Relaxed structures: I41/a CaWO4(001) on Fm-3m KF(100)

1 cell of CaWO4(001) on 2 of KF(100), with [010] along [001]; the film is strained by +1.1% and +1.1% in the plane and −1.0% along its normal. The learned potential PET-MAD placed the film on the substrate, for up to three pairs of terminations. DFT then relaxed up to 6 Å on each side of the interface, with the rest of the substrate held and the rest of the film rigid, and the same atoms of each slab alone.

The strained slab of I41/a CaWO4(001) alone (7 Ca, 28 O and 7 W atoms), relaxed in r2SCAN+rVV10:
42
Lattice="3.7311 3.7311 0 -3.7311 3.7311 0 0 0 32" pbc="T T F"
O -0.422 1.673 6.691
O 0.438 5.784 6.692
W -1.857 1.862 7.692
Ca -1.856 5.592 7.707
O -1.587 3.432 8.583
O 1.606 4.022 8.581
O 0.276 1.494 9.455
O -0.254 5.96 9.456
W -3.719 3.727 10.411
Ca 0.011 3.727 10.403
O -2.249 3.43 11.387
O 2.273 4.024 11.385
O 0.402 2.145 12.235
O -0.377 5.309 12.234
Ca -1.852 1.859 13.212
W -1.853 5.59 13.214
O 2.165 3.337 14.19
O -2.131 4.11 14.192
O -0.264 2.245 15.019
O 0.301 5.202 15.023
Ca -3.718 3.725 16
W 0.013 3.724 15.999
O 1.489 3.441 16.979
O -1.465 4.011 16.976
O -0.377 1.578 17.808
O 0.401 5.876 17.809
W -1.853 1.859 18.788
Ca -1.852 5.59 18.786
O -1.566 3.337 19.764
O 1.6 4.11 19.766
O 0.324 1.467 20.624
O -0.29 5.98 20.622
W -3.718 3.724 21.587
Ca 0.013 3.724 21.618
O -2.227 3.445 22.541
O 2.253 4.004 22.542
O 0.313 2.14 23.45
O -0.288 5.311 23.453
Ca -1.854 1.858 24.308
W -1.854 5.588 24.342
O 2.07 3.306 25.326
O -2.049 4.135 25.32
